Relaxed structures from a DFT study of the reaction Ge2H6(g) → GeH3* + GeH3* (dissociative adsorption; GeH3 goes to the Ge atom and GeH3 to the Si atom) at two neighbouring rebonded atoms at a step's foot (bare Si and bare Ge) on otherwise H-covered Si(001)-2×1 with rebonded SB steps

They can include metastable forms and reference structures, such as a clean host or a free molecule. Learned potentials proposed many of the starting structures, and made any amorphous part.

A slab (Ge3H96Si203), relaxed in r2SCAN+rVV10 with the first 128 atoms held:
302
Lattice="15.3748 0 0 0 30.7495 0 0 0 25" pbc="T T F"
H 1.922 0.789 6
H 5.766 0.789 6
H 9.609 0.789 6
H 13.453 0.789 6
H 1.922 3.055 6
H 5.766 3.055 6
H 9.609 3.055 6
H 13.453 3.055 6
H 1.922 4.633 6
H 5.766 4.633 6
H 9.609 4.633 6
H 13.453 4.633 6
H 1.922 6.899 6
H 5.766 6.899 6
H 9.609 6.899 6
H 13.453 6.899 6
H 1.922 8.476 6
H 5.766 8.476 6
H 9.609 8.476 6
H 13.453 8.476 6
H 1.922 10.742 6
H 5.766 10.742 6
H 9.609 10.742 6
H 13.453 10.742 6
H 1.922 12.32 6
H 5.766 12.32 6
H 9.609 12.32 6
H 13.453 12.32 6
H 1.922 14.586 6
H 5.766 14.586 6
H 9.609 14.586 6
H 13.453 14.586 6
H 1.922 16.164 6
H 5.766 16.164 6
H 9.609 16.164 6
H 13.453 16.164 6
H 1.922 18.43 6
H 5.766 18.43 6
H 9.609 18.43 6
H 13.453 18.43 6
H 1.922 20.007 6
H 5.766 20.007 6
H 9.609 20.007 6
H 13.453 20.007 6
H 1.922 22.273 6
H 5.766 22.273 6
H 9.609 22.273 6
H 13.453 22.273 6
H 1.922 23.851 6
H 5.766 23.851 6
H 9.609 23.851 6
H 13.453 23.851 6
H 1.922 26.117 6
H 5.766 26.117 6
H 9.609 26.117 6
H 13.453 26.117 6
H 1.922 27.695 6
H 5.766 27.695 6
H 9.609 27.695 6
H 13.453 27.695 6
H 1.922 29.961 6
H 5.766 29.961 6
H 9.609 29.961 6
H 13.453 29.961 6
Si 1.922 1.922 6.968
Si 5.766 1.922 6.968
Si 9.609 1.922 6.968
Si 13.453 1.922 6.968
Si 1.922 5.766 6.968
Si 5.766 5.766 6.968
Si 9.609 5.766 6.968
Si 13.453 5.766 6.968
Si 1.922 9.609 6.968
Si 5.766 9.609 6.968
Si 9.609 9.609 6.968
Si 13.453 9.609 6.968
Si 1.922 13.453 6.968
Si 5.766 13.453 6.968
Si 9.609 13.453 6.968
Si 13.453 13.453 6.968
Si 1.922 17.297 6.968
Si 5.766 17.297 6.968
Si 9.609 17.297 6.968
Si 13.453 17.297 6.968
Si 1.922 21.14 6.968
Si 5.766 21.14 6.968
Si 9.609 21.14 6.968
Si 13.453 21.14 6.968
Si 1.922 24.984 6.968
Si 5.766 24.984 6.968
Si 9.609 24.984 6.968
Si 13.453 24.984 6.968
Si 1.922 28.828 6.968
Si 5.766 28.828 6.968
Si 9.609 28.828 6.968
Si 13.453 28.828 6.968
Si 0 1.922 8.327
Si 3.844 1.922 8.327
Si 7.687 1.922 8.327
Si 11.531 1.922 8.327
Si 0 5.766 8.327
Si 3.844 5.766 8.327
Si 7.687 5.766 8.327
Si 11.531 5.766 8.327
Si 0 9.609 8.327
Si 3.844 9.609 8.327
Si 7.687 9.609 8.327
Si 11.531 9.609 8.327
Si 0 13.453 8.327
Si 3.844 13.453 8.327
Si 7.687 13.453 8.327
Si 11.531 13.453 8.327
Si 0 17.297 8.327
Si 3.844 17.297 8.327
Si 7.687 17.297 8.327
Si 11.531 17.297 8.327
Si 0 21.14 8.327
Si 3.844 21.14 8.327
Si 7.687 21.14 8.327
Si 11.531 21.14 8.327
Si 0 24.984 8.327
Si 3.844 24.984 8.327
Si 7.687 24.984 8.327
Si 11.531 24.984 8.327
Si 0 28.828 8.327
Si 3.844 28.828 8.327
Si 7.687 28.828 8.327
Si 11.531 28.828 8.327
Si 0 3.844 9.63
Si 3.844 3.844 9.63
Si 7.688 3.844 9.63
Si 11.531 3.844 9.63
Si 3.862 11.527 9.612
Si 7.67 11.527 9.617
Si 11.549 11.525 9.618
Si 15.356 11.528 9.613
Si 3.863 26.911 9.615
Si 7.668 26.911 9.616
Si 11.551 26.911 9.615
Si 15.355 26.911 9.615
Si 3.868 15.381 9.668
Si 7.663 15.38 9.67
Si 11.556 15.38 9.669
Si 15.35 15.38 9.669
Si 3.876 19.218 9.711
Si 7.654 19.218 9.711
Si 11.564 19.218 9.711
Si 15.342 19.218 9.711
Si 3.868 23.056 9.669
Si 7.662 23.057 9.669
Si 11.556 23.056 9.669
Si 15.35 23.056 9.669
Si 0.001 7.716 9.791
Si 3.846 7.717 9.793
Si 7.684 7.717 9.793
Si 11.532 7.719 9.796
Si 3.846 30.719 9.794
Si 7.685 30.719 9.795
Si 11.533 30.719 9.795
Si 15.373 30.719 9.795
Si 1.922 3.843 10.944
Si 5.766 3.844 10.945
Si 9.609 3.843 10.945
Si 13.453 3.843 10.945
Si 1.922 11.498 10.865
Si 9.609 11.491 10.877
Si 1.922 26.94 10.869
Si 9.609 26.94 10.869
Si 5.763 11.582 10.952
Si 13.455 11.581 10.954
Si 1.922 15.38 10.953
Si 9.61 15.378 10.955
Si 1.921 19.218 11.006
Si 9.609 19.217 11.006
Si 1.922 23.056 10.953
Si 9.609 23.056 10.952
Si 5.765 26.857 10.957
Si 13.453 26.857 10.958
Si 5.764 15.429 11.072
Si 13.453 15.425 11.075
Si 5.765 23.009 11.073
Si 13.453 23.009 11.073
Si 1.923 7.756 11.232
Si 5.765 7.776 11.244
Si 9.605 7.754 11.236
Si 13.458 7.773 11.24
Si 5.765 19.219 11.174
Si 13.453 19.217 11.175
Si 1.922 30.679 11.234
Si 5.765 30.659 11.245
Si 9.609 30.679 11.234
Si 13.453 30.659 11.245
Si 1.923 13.392 12.16
Si 9.614 13.39 12.167
Si 1.922 25.043 12.161
Si 9.609 25.043 12.161
Si 5.762 13.471 12.335
Si 13.455 13.467 12.342
Si 1.921 17.268 12.304
Si 9.608 17.268 12.305
Si 1.921 21.167 12.304
Si 9.609 21.168 12.303
Si 5.765 24.967 12.338
Si 13.453 24.966 12.338
Si 1.922 2.01 12.429
Si 5.766 2.003 12.427
Si 9.609 2.009 12.429
Si 13.453 2.003 12.427
Si 1.922 5.677 12.429
Si 5.766 5.684 12.428
Si 9.609 5.676 12.432
Si 13.453 5.683 12.427
Si 1.927 9.847 12.517
Si 9.587 9.84 12.53
Si 5.76 9.881 12.549
Si 13.477 9.873 12.539
Si 1.922 28.588 12.525
Si 9.609 28.588 12.525
Si 5.764 17.273 12.555
Si 13.452 17.271 12.558
Si 5.765 21.165 12.555
Si 13.452 21.164 12.556
Si 5.766 28.557 12.559
Si 13.453 28.557 12.559
Si -0.001 2.638 13.642
Si 3.845 2.638 13.642
Si 7.686 2.637 13.642
Si 11.533 2.639 13.643
Si -0.001 5.05 13.642
Si 3.845 5.049 13.643
Si 7.686 5.048 13.645
Si 11.533 5.05 13.644
Si 0.066 13.129 13.568
Si 3.781 13.131 13.568
Si 7.747 13.137 13.56
Si 11.472 13.155 13.578
Si 0.062 25.303 13.567
Si 3.781 25.303 13.567
Si 7.75 25.304 13.567
Si 11.468 25.304 13.567
Si 0.034 10.629 13.73
Si 3.819 10.631 13.732
Si 7.695 10.635 13.745
Si 0.024 27.802 13.736
Si 3.82 27.802 13.736
Si 7.711 27.802 13.736
Si 11.507 27.802 13.736
Ge 11.516 10.606 13.796
Si 0.115 17.178 13.805
Si 3.728 17.18 13.804
Si 7.801 17.181 13.804
Si 11.414 17.186 13.806
Si 0.115 21.255 13.804
Si 3.727 21.256 13.803
Si 7.802 21.257 13.803
Si 11.414 21.259 13.803
Si 0.713 15.064 14.901
Si 3.133 15.065 14.901
Si 8.394 15.068 14.902
Si 10.815 15.078 14.91
Si 0.711 23.37 14.9
Si 3.132 23.37 14.9
Si 8.398 23.371 14.9
Si 10.819 23.372 14.9
H -0.001 2.112 15.04
H 3.845 2.112 15.04
H 7.686 2.11 15.04
H 11.533 2.113 15.041
H -0.001 5.576 15.04
H 3.845 5.575 15.04
H 7.688 5.571 15.044
H 11.534 5.578 15.041
Si 0.714 19.217 14.981
Si 3.129 19.218 14.98
Si 8.4 19.22 14.98
Si 10.815 19.223 14.981
H 0.051 10.136 15.139
H 3.793 10.134 15.138
H 0.04 28.293 15.146
H 3.804 28.293 15.146
H 7.727 28.293 15.145
H 11.491 28.293 15.146
Ge 11.64 9.646 16.024
Ge 7.557 9.934 16.008
H 7.613 8.413 16.137
H 10.628 8.51 16.159
H 13.039 9.071 16.237
H 0.228 15.064 16.314
H 3.619 15.065 16.313
H 7.904 15.067 16.314
H 11.298 15.073 16.324
H 0.226 23.37 16.313
H 3.617 23.369 16.313
H 7.913 23.371 16.313
H 11.304 23.37 16.313
H 0.22 19.218 16.391
H 3.623 19.218 16.39
H 7.905 19.22 16.39
H 11.309 19.222 16.391
H 6.229 10.419 16.587
H 8.68 10.54 16.846
H 11.365 10.684 17.107

A slab (Ge3H96Si203), relaxed in r2SCAN+rVV10 with the first 128 atoms held:
302
Lattice="15.3748 0 0 0 30.7495 0 0 0 25" pbc="T T F"
H 1.922 0.789 6
H 5.766 0.789 6
H 9.609 0.789 6
H 13.453 0.789 6
H 1.922 3.055 6
H 5.766 3.055 6
H 9.609 3.055 6
H 13.453 3.055 6
H 1.922 4.633 6
H 5.766 4.633 6
H 9.609 4.633 6
H 13.453 4.633 6
H 1.922 6.899 6
H 5.766 6.899 6
H 9.609 6.899 6
H 13.453 6.899 6
H 1.922 8.476 6
H 5.766 8.476 6
H 9.609 8.476 6
H 13.453 8.476 6
H 1.922 10.742 6
H 5.766 10.742 6
H 9.609 10.742 6
H 13.453 10.742 6
H 1.922 12.32 6
H 5.766 12.32 6
H 9.609 12.32 6
H 13.453 12.32 6
H 1.922 14.586 6
H 5.766 14.586 6
H 9.609 14.586 6
H 13.453 14.586 6
H 1.922 16.164 6
H 5.766 16.164 6
H 9.609 16.164 6
H 13.453 16.164 6
H 1.922 18.43 6
H 5.766 18.43 6
H 9.609 18.43 6
H 13.453 18.43 6
H 1.922 20.007 6
H 5.766 20.007 6
H 9.609 20.007 6
H 13.453 20.007 6
H 1.922 22.273 6
H 5.766 22.273 6
H 9.609 22.273 6
H 13.453 22.273 6
H 1.922 23.851 6
H 5.766 23.851 6
H 9.609 23.851 6
H 13.453 23.851 6
H 1.922 26.117 6
H 5.766 26.117 6
H 9.609 26.117 6
H 13.453 26.117 6
H 1.922 27.695 6
H 5.766 27.695 6
H 9.609 27.695 6
H 13.453 27.695 6
H 1.922 29.961 6
H 5.766 29.961 6
H 9.609 29.961 6
H 13.453 29.961 6
Si 1.922 1.922 6.968
Si 5.766 1.922 6.968
Si 9.609 1.922 6.968
Si 13.453 1.922 6.968
Si 1.922 5.766 6.968
Si 5.766 5.766 6.968
Si 9.609 5.766 6.968
Si 13.453 5.766 6.968
Si 1.922 9.609 6.968
Si 5.766 9.609 6.968
Si 9.609 9.609 6.968
Si 13.453 9.609 6.968
Si 1.922 13.453 6.968
Si 5.766 13.453 6.968
Si 9.609 13.453 6.968
Si 13.453 13.453 6.968
Si 1.922 17.297 6.968
Si 5.766 17.297 6.968
Si 9.609 17.297 6.968
Si 13.453 17.297 6.968
Si 1.922 21.14 6.968
Si 5.766 21.14 6.968
Si 9.609 21.14 6.968
Si 13.453 21.14 6.968
Si 1.922 24.984 6.968
Si 5.766 24.984 6.968
Si 9.609 24.984 6.968
Si 13.453 24.984 6.968
Si 1.922 28.828 6.968
Si 5.766 28.828 6.968
Si 9.609 28.828 6.968
Si 13.453 28.828 6.968
Si 0 1.922 8.327
Si 3.844 1.922 8.327
Si 7.687 1.922 8.327
Si 11.531 1.922 8.327
Si 0 5.766 8.327
Si 3.844 5.766 8.327
Si 7.687 5.766 8.327
Si 11.531 5.766 8.327
Si 0 9.609 8.327
Si 3.844 9.609 8.327
Si 7.687 9.609 8.327
Si 11.531 9.609 8.327
Si 0 13.453 8.327
Si 3.844 13.453 8.327
Si 7.687 13.453 8.327
Si 11.531 13.453 8.327
Si 0 17.297 8.327
Si 3.844 17.297 8.327
Si 7.687 17.297 8.327
Si 11.531 17.297 8.327
Si 0 21.14 8.327
Si 3.844 21.14 8.327
Si 7.687 21.14 8.327
Si 11.531 21.14 8.327
Si 0 24.984 8.327
Si 3.844 24.984 8.327
Si 7.687 24.984 8.327
Si 11.531 24.984 8.327
Si 0 28.828 8.327
Si 3.844 28.828 8.327
Si 7.687 28.828 8.327
Si 11.531 28.828 8.327
Si 0 3.844 9.63
Si 3.844 3.844 9.63
Si 7.688 3.844 9.63
Si 11.53 3.844 9.63
Si 3.862 11.528 9.612
Si 7.672 11.527 9.617
Si 11.551 11.525 9.619
Si 15.356 11.528 9.614
Si 3.863 26.911 9.616
Si 7.668 26.911 9.616
Si 11.551 26.911 9.616
Si 15.355 26.911 9.616
Si 3.869 15.38 9.67
Si 7.662 15.38 9.669
Si 11.555 15.379 9.671
Si 15.35 15.381 9.668
Si 3.876 19.218 9.711
Si 7.654 19.218 9.71
Si 11.564 19.218 9.711
Si 15.342 19.218 9.711
Si 3.868 23.056 9.669
Si 7.662 23.057 9.669
Si 11.556 23.056 9.669
Si 15.35 23.056 9.669
Si 0 7.716 9.792
Si 3.845 7.717 9.792
Si 7.685 7.717 9.793
Si 11.533 7.719 9.796
Si 3.846 30.719 9.795
Si 7.685 30.719 9.795
Si 11.533 30.719 9.795
Si 15.373 30.719 9.795
Si 1.922 3.843 10.944
Si 5.766 3.844 10.945
Si 9.609 3.843 10.945
Si 13.453 3.843 10.945
Si 1.923 11.498 10.866
Si 9.611 11.492 10.878
Si 5.764 11.584 10.949
Si 1.922 26.94 10.869
Si 9.609 26.94 10.869
Si 13.456 11.58 10.957
Si 1.922 15.38 10.953
Si 9.606 15.377 10.955
Si 1.921 19.218 11.006
Si 9.608 19.217 11.006
Si 1.922 23.056 10.953
Si 9.609 23.056 10.952
Si 5.765 26.857 10.958
Si 13.453 26.857 10.958
Si 5.766 15.427 11.074
Si 13.454 15.428 11.073
Si 5.765 23.009 11.072
Si 13.453 23.009 11.073
Si 1.923 7.756 11.232
Si 5.764 7.776 11.241
Si 9.606 7.753 11.236
Si 13.457 7.773 11.242
Si 5.765 19.218 11.174
Si 13.453 19.218 11.174
Si 1.922 30.679 11.234
Si 5.765 30.659 11.245
Si 9.609 30.679 11.235
Si 13.453 30.659 11.245
Si 1.922 13.393 12.161
Si 9.607 13.39 12.169
Si 1.922 25.043 12.161
Si 9.609 25.043 12.161
Si 5.765 13.468 12.339
Si 13.457 13.471 12.34
Si 1.921 17.268 12.304
Si 9.607 17.268 12.304
Si 1.921 21.167 12.304
Si 9.609 21.168 12.303
Si 5.765 24.967 12.338
Si 13.453 24.966 12.338
Si 1.922 2.01 12.429
Si 5.765 2.004 12.427
Si 9.609 2.009 12.43
Si 13.453 2.003 12.427
Si 1.922 5.677 12.429
Si 5.765 5.685 12.427
Si 9.608 5.676 12.432
Si 13.453 5.683 12.427
Si 1.928 9.847 12.517
Si 9.584 9.84 12.53
Si 5.761 9.882 12.541
Si 13.478 9.873 12.544
Si 1.922 28.588 12.525
Si 9.609 28.588 12.525
Si 5.765 17.272 12.556
Si 13.452 17.272 12.557
Si 5.765 21.165 12.555
Si 13.453 21.165 12.556
Si 5.765 28.558 12.559
Si 13.453 28.557 12.559
Si -0.001 2.638 13.642
Si 3.845 2.639 13.642
Si 7.685 2.638 13.643
Si 11.533 2.638 13.643
Si -0.001 5.049 13.642
Si 7.685 5.05 13.645
Si 11.533 5.049 13.644
Si 3.845 5.05 13.643
Si 0.065 13.13 13.57
Si 3.781 13.131 13.566
Si 7.746 13.127 13.574
Si 11.471 13.163 13.568
Si 0.062 25.303 13.567
Si 3.781 25.303 13.567
Si 7.749 25.303 13.567
Si 11.468 25.304 13.567
Si 0.037 10.629 13.732
Si 3.822 10.632 13.729
Si 0.024 27.802 13.736
Si 3.82 27.802 13.736
Si 7.711 27.802 13.736
Si 11.507 27.802 13.736
Si 7.692 10.616 13.751
Ge 11.514 10.618 13.791
Si 0.115 17.179 13.805
Si 3.728 17.18 13.804
Si 7.801 17.181 13.805
Si 11.414 17.188 13.805
Si 0.115 21.256 13.804
Si 3.728 21.256 13.804
Si 7.802 21.257 13.803
Si 11.415 21.259 13.803
Si 0.713 15.065 14.901
Si 3.134 15.065 14.9
Si 8.396 15.067 14.905
Si 10.817 15.082 14.907
Si 0.711 23.369 14.9
Si 3.132 23.369 14.9
Si 8.398 23.37 14.9
Si 10.819 23.371 14.9
H 0 2.112 15.04
H 3.844 2.112 15.04
H 7.686 2.112 15.04
H 11.532 2.111 15.04
H -0.001 5.576 15.04
H 3.844 5.577 15.04
H 7.685 5.575 15.043
H 11.531 5.573 15.042
Si 0.714 19.217 14.981
Si 3.129 19.218 14.98
Si 8.4 19.219 14.981
Si 10.815 19.224 14.981
H 0.06 10.131 15.139
H 3.803 10.139 15.138
H 0.039 28.293 15.146
H 3.804 28.293 15.146
H 7.727 28.293 15.146
H 11.491 28.293 15.146
Ge 7.597 9.658 15.935
H 8.643 8.552 16.075
Ge 11.684 9.894 16.093
H 11.628 8.371 16.193
H 6.221 9.03 16.152
H 0.229 15.066 16.315
H 3.619 15.066 16.313
H 7.91 15.071 16.318
H 11.302 15.08 16.32
H 0.227 23.369 16.314
H 3.616 23.369 16.314
H 7.914 23.369 16.313
H 11.303 23.37 16.313
H 0.221 19.218 16.391
H 3.623 19.218 16.39
H 7.907 19.22 16.391
H 11.309 19.222 16.39
H 13.022 10.378 16.647
H 10.569 10.492 16.944
H 7.836 10.683 17.039
